Relaxed surfaces of Zn4SeS3 (R3m)

Miller indices refer to the conventional cell with roughly a = 3.9 Å, c = 38.3 Å. A slab's termination, or an adsorbate's site, needn't be the most stable one. Unless it was free, the lattice is the bulk crystal's, which may come from another functional.

A (11-20) slab (18 S, 6 Se and 24 Zn atoms), relaxed in r2SCAN+rVV10:
48
Lattice="6.6554 0 0 2.2185 12.5654 0 0 0 23.5462" pbc="T T F"
Se 6.609 11.66 6.589
S 6.653 2.329 6.879
S 2.226 5.394 6.902
S 4.446 8.464 6.896
Zn 6.388 0.132 7.294
Zn 6.416 9.438 7.425
Zn 1.98 3.229 7.464
Zn 4.202 6.305 7.478
Zn 5.644 12.471 8.662
Zn 5.619 3.006 8.828
Zn 1.17 6.115 8.822
Zn 3.387 9.176 8.814
S 3.411 2.227 8.924
S 7.818 8.449 8.931
Se 3.386 11.62 8.853
S 5.622 5.335 8.967
Se 6.693 11.628 10.726
S 6.729 2.259 10.789
S 2.278 5.343 10.779
S 4.476 8.439 10.791
Zn 2.294 12.501 10.848
Zn 2.296 3.002 10.858
Zn 4.493 6.102 10.881
Zn 6.699 9.186 10.863
Zn 5.623 3.002 12.688
Zn 1.165 6.102 12.665
Zn 3.371 9.186 12.683
Zn 5.622 12.501 12.698
S 3.401 2.259 12.757
S 5.606 5.343 12.767
S 7.804 8.439 12.756
Se 3.366 11.628 12.82
S 6.738 2.227 14.622
S 2.294 5.335 14.579
S 4.491 8.449 14.615
Zn 2.291 3.006 14.718
Zn 4.498 6.115 14.724
Zn 6.714 9.176 14.732
Se 6.714 11.62 14.693
Zn 2.317 12.471 14.884
Zn 5.307 3.229 16.082
Zn 7.53 6.305 16.068
Zn 3.089 9.438 16.122
Zn 3.061 0.132 16.252
S 5.553 5.394 16.645
S 3.325 2.329 16.667
S 7.774 8.464 16.65
Se 3.282 11.66 16.957

A (1 0 -1 16) slab (18 S, 6 Se and 24 Zn atoms), relaxed in r2SCAN+rVV10 with the first 16 atoms held:
48
Lattice="3.8425 0 0 0 21.7456 0 0 0 23.7254" pbc="T T F"
Zn 0 5.43 10.816
S 1.921 9.484 10.848
Se 1.921 3.998 10.918
Zn 0 10.822 10.878
S 1.921 14.883 10.901
Zn 0 16.221 10.931
S 1.921 20.282 10.954
Zn 0 21.618 10.987
Zn 1.921 8.146 12.739
Se 0 6.714 12.841
S 0 12.2 12.771
Zn 1.921 13.538 12.801
S 0 17.599 12.824
S 0 1.252 12.877
Zn 1.921 2.588 12.91
Zn 1.921 18.937 12.854
Se 1.921 19.983 6.786
S 1.921 4.033 6.933
S 1.921 9.459 6.964
S 1.921 14.861 7.013
Zn 0 21.183 7.4
Zn 0 5.075 7.492
Zn 0 10.505 7.52
Zn 0 15.907 7.568
Zn 1.921 2.709 8.819
Se 0 1.234 8.946
Zn 1.921 8.167 8.879
Zn 1.921 13.572 8.932
S 0 6.824 8.953
S 0 12.229 9.009
Zn 1.921 18.944 8.993
S 0 17.61 9.08
S 1.921 14.954 14.654
S 1.921 20.31 14.739
S 1.921 3.963 14.794
Se 1.921 9.517 14.757
Zn 0 10.997 14.814
Zn 0 16.284 14.769
Zn 0 21.65 14.825
Zn 0 5.305 14.891
Zn 1.921 2.208 16.248
Zn 1.921 13.348 16.242
Zn 1.921 18.561 16.202
Zn 1.921 7.654 16.25
S 0 17.507 16.733
S 0 1.151 16.774
S 0 6.596 16.799
Se 0 12.195 16.934

A (11-20) slab (27 S, 9 Se and 36 Zn atoms), relaxed in r2SCAN+rVV10 with the first 24 atoms held:
72
Lattice="6.6554 0 0 2.2185 12.5654 0 0 0 29.3099" pbc="T T F"
S 3.328 2.313 12.734
Zn 5.546 3.061 12.734
S 5.546 5.389 12.734
Zn 1.109 6.138 12.734
S 7.765 8.466 12.734
Zn 3.328 9.211 12.734
Se 3.328 11.651 12.734
Zn 5.546 12.562 12.734
S 6.655 2.313 14.655
Zn 2.218 3.061 14.655
S 2.218 5.389 14.655
Zn 4.437 6.138 14.655
S 4.437 8.466 14.655
Zn 6.655 9.211 14.655
Se 6.655 11.651 14.655
Zn 2.218 12.562 14.655
S 3.328 2.313 16.576
Zn 5.546 3.061 16.576
S 5.546 5.389 16.576
Zn 1.109 6.138 16.576
S 7.765 8.466 16.576
Zn 3.328 9.211 16.576
Se 3.328 11.651 16.576
Zn 5.546 12.562 16.576
Se 6.533 11.707 6.582
S 6.572 2.388 6.887
S 2.154 5.448 6.922
S 4.387 8.509 6.907
Zn 6.315 0.185 7.264
Zn 6.358 9.486 7.423
Zn 1.904 3.281 7.463
Zn 4.137 6.352 7.481
Zn 5.581 12.518 8.667
Zn 5.547 3.05 8.849
Zn 3.328 9.224 8.829
Se 3.319 11.667 8.807
S 3.336 2.277 8.921
Zn 1.104 6.164 8.852
S 7.759 8.498 8.933
S 5.555 5.381 8.968
Se 6.622 11.685 10.734
S 6.648 2.306 10.812
Zn 2.209 3.054 10.838
S 2.206 5.393 10.812
S 4.419 8.49 10.808
Zn 2.226 12.545 10.791
Zn 4.417 6.158 10.861
Zn 6.64 9.244 10.854
Zn 4.417 6.158 18.449
S 6.648 2.306 18.498
Zn 2.209 3.054 18.472
S 2.206 5.393 18.497
S 4.419 8.49 18.502
Zn 6.64 9.244 18.456
Zn 2.226 12.545 18.519
Se 6.622 11.685 18.576
S 5.555 5.381 20.342
S 3.336 2.277 20.389
S 7.759 8.498 20.377
Zn 5.547 3.05 20.461
Zn 1.104 6.164 20.458
Zn 3.328 9.224 20.481
Se 3.319 11.667 20.503
Zn 5.581 12.518 20.643
Zn 1.904 3.281 21.846
Zn 4.137 6.352 21.829
Zn 6.358 9.486 21.887
Zn 6.315 0.185 22.046
S 6.572 2.388 22.423
S 2.154 5.448 22.388
S 4.387 8.509 22.403
Se 6.533 11.707 22.728

A (1 0 -1 16) slab (27 S, 9 Se and 36 Zn atoms), relaxed in r2SCAN+rVV10 with the first 24 atoms held:
72
Lattice="3.8425 0 0 0 21.7456 0 0 0 29.494" pbc="T T F"
Zn 1.921 8.146 12.739
Se 0 6.714 12.841
S 0 12.2 12.771
Zn 1.921 13.538 12.801
S 0 17.599 12.824
S 0 1.252 12.877
Zn 1.921 2.588 12.91
Zn 1.921 18.937 12.854
Zn 0 10.862 14.661
S 1.921 14.916 14.694
Zn 0 16.254 14.724
S 1.921 20.315 14.747
S 1.921 3.968 14.8
Zn 0 5.304 14.833
Se 1.921 9.43 14.764
Zn 0 21.653 14.777
Zn 1.921 13.578 16.584
S 0 17.632 16.617
Zn 1.921 18.97 16.647
S 0 1.285 16.67
Zn 1.921 2.623 16.7
S 0 6.684 16.723
Se 0 12.146 16.687
Zn 1.921 8.02 16.755
Se 1.921 19.915 6.769
S 1.921 4.042 6.904
S 1.921 9.44 6.977
S 1.921 14.854 7.013
Zn 0 21.117 7.381
Zn 0 5.067 7.5
Zn 0 10.482 7.536
Zn 0 15.894 7.578
Zn 1.921 2.656 8.74
Se 0 1.186 8.903
Zn 1.921 8.143 8.89
Zn 1.921 13.56 8.926
S 0 6.802 8.979
S 0 12.22 9.009
Zn 1.921 18.91 8.989
S 0 17.581 9.107
Se 1.921 3.919 10.849
Zn 0 5.388 10.844
S 1.921 9.489 10.847
Zn 0 10.832 10.898
S 1.921 14.872 10.903
S 1.921 20.277 10.929
Zn 0 16.202 10.976
Zn 0 21.621 10.989
Zn 0 16.338 18.541
Zn 0 21.651 18.531
S 1.921 3.986 18.591
Zn 0 5.319 18.583
Zn 0 10.699 18.635
Se 1.921 14.871 18.633
S 1.921 20.315 18.588
S 1.921 9.356 18.663
S 0 1.334 20.392
Zn 1.921 2.656 20.533
S 0 6.67 20.498
S 0 12.077 20.532
Zn 1.921 8.008 20.61
Zn 1.921 13.416 20.647
Se 0 17.661 20.584
Zn 1.921 19.138 20.651
Zn 0 4.925 21.961
Zn 0 10.328 21.993
Zn 0 15.75 22.024
Zn 0 21.515 22.018
S 1.921 3.872 22.497
S 1.921 9.278 22.54
S 1.921 14.695 22.568
Se 1.921 20.38 22.741
